Relaxed surfaces of PdGa (P213)

Miller indices refer to the conventional cell with roughly a = 4.9 Å. A slab's termination, or an adsorbate's site, needn't be the most stable one. Unless it was free, the lattice is the bulk crystal's, which may come from another functional.

A (100) slab with S added as an adsorbate (8 Ga, 8 Pd and 1 S atoms), relaxed in RPBE with the first 10 atoms held:
17
Lattice="5.0065 0 0 0 5.0065 0 0 0 22.8846" pbc="T T F"
Pd 4.185 0.658 6.118
Ga 3.297 3.112 6.08
Ga 1.66 0.738 6.762
Pd 0.761 3.217 6.943
Ga 4.278 1.718 8.527
Pd 3.224 4.271 8.479
Pd 1.826 1.771 9.439
Ga 0.793 4.225 9.381
Pd 4.329 0.733 10.945
Ga 3.296 3.285 11.003
Ga 1.741 0.733 11.859
Pd 0.708 3.216 11.957
Ga 4.077 1.78 13.459
Pd 3.264 4.265 13.455
Pd 1.665 1.611 14.343
Ga 0.979 3.987 14.496
S 4.576 0.453 15.514

A (100) slab with S added as an adsorbate (8 Ga, 8 Pd and 1 S atoms), relaxed in RPBE with the first 10 atoms held:
17
Lattice="5.0065 0 0 0 5.0065 0 0 0 22.8846" pbc="T T F"
Pd 4.185 0.658 6.118
Ga 3.297 3.112 6.08
Ga 1.66 0.738 6.762
Pd 0.761 3.217 6.943
Ga 4.278 1.718 8.527
Pd 3.224 4.271 8.479
Pd 1.826 1.771 9.439
Ga 0.793 4.225 9.381
Pd 4.329 0.733 10.945
Ga 3.296 3.285 11.003
Ga 1.773 0.756 11.838
Pd 0.752 3.252 11.97
Ga 4.206 1.677 13.508
Pd 3.199 4.241 13.51
Pd 1.72 1.796 14.253
Ga 0.534 4.101 14.441
S 2.095 0.002 15.778

A (100) slab with S added as an adsorbate (8 Ga, 8 Pd and 1 S atoms), relaxed in RPBE with the first 10 atoms held:
17
Lattice="5.0065 0 0 0 5.0065 0 0 0 22.8846" pbc="T T F"
Pd 4.185 0.658 6.118
Ga 3.297 3.112 6.08
Ga 1.66 0.738 6.762
Pd 0.761 3.217 6.943
Ga 4.278 1.718 8.527
Pd 3.224 4.271 8.479
Pd 1.826 1.771 9.439
Ga 0.793 4.225 9.381
Pd 4.329 0.733 10.945
Ga 3.296 3.285 11.003
Ga 1.745 0.798 11.876
Pd 0.722 3.251 11.93
Ga 4.086 1.734 13.496
Pd 3.203 4.31 13.451
Pd 1.615 1.824 14.323
Ga 0.849 4.429 14.405
S 4.457 2.995 15.563

A (100) slab (8 Ga and 8 Pd atoms), relaxed in RPBE with the first 10 atoms held:
16
Lattice="5.0065 0 0 0 5.0065 0 0 0 22.8846" pbc="T T F"
Pd 4.185 0.658 6.118
Ga 3.297 3.112 6.08
Ga 1.66 0.738 6.762
Pd 0.761 3.217 6.943
Ga 4.278 1.718 8.527
Pd 3.224 4.271 8.479
Pd 1.826 1.771 9.439
Ga 0.793 4.225 9.381
Pd 4.329 0.733 10.945
Ga 3.296 3.285 11.003
Ga 1.777 0.792 11.853
Pd 0.719 3.24 11.892
Pd 3.256 4.304 13.438
Ga 4.154 1.782 13.635
Pd 1.677 1.861 14.26
Ga 0.78 4.412 14.276
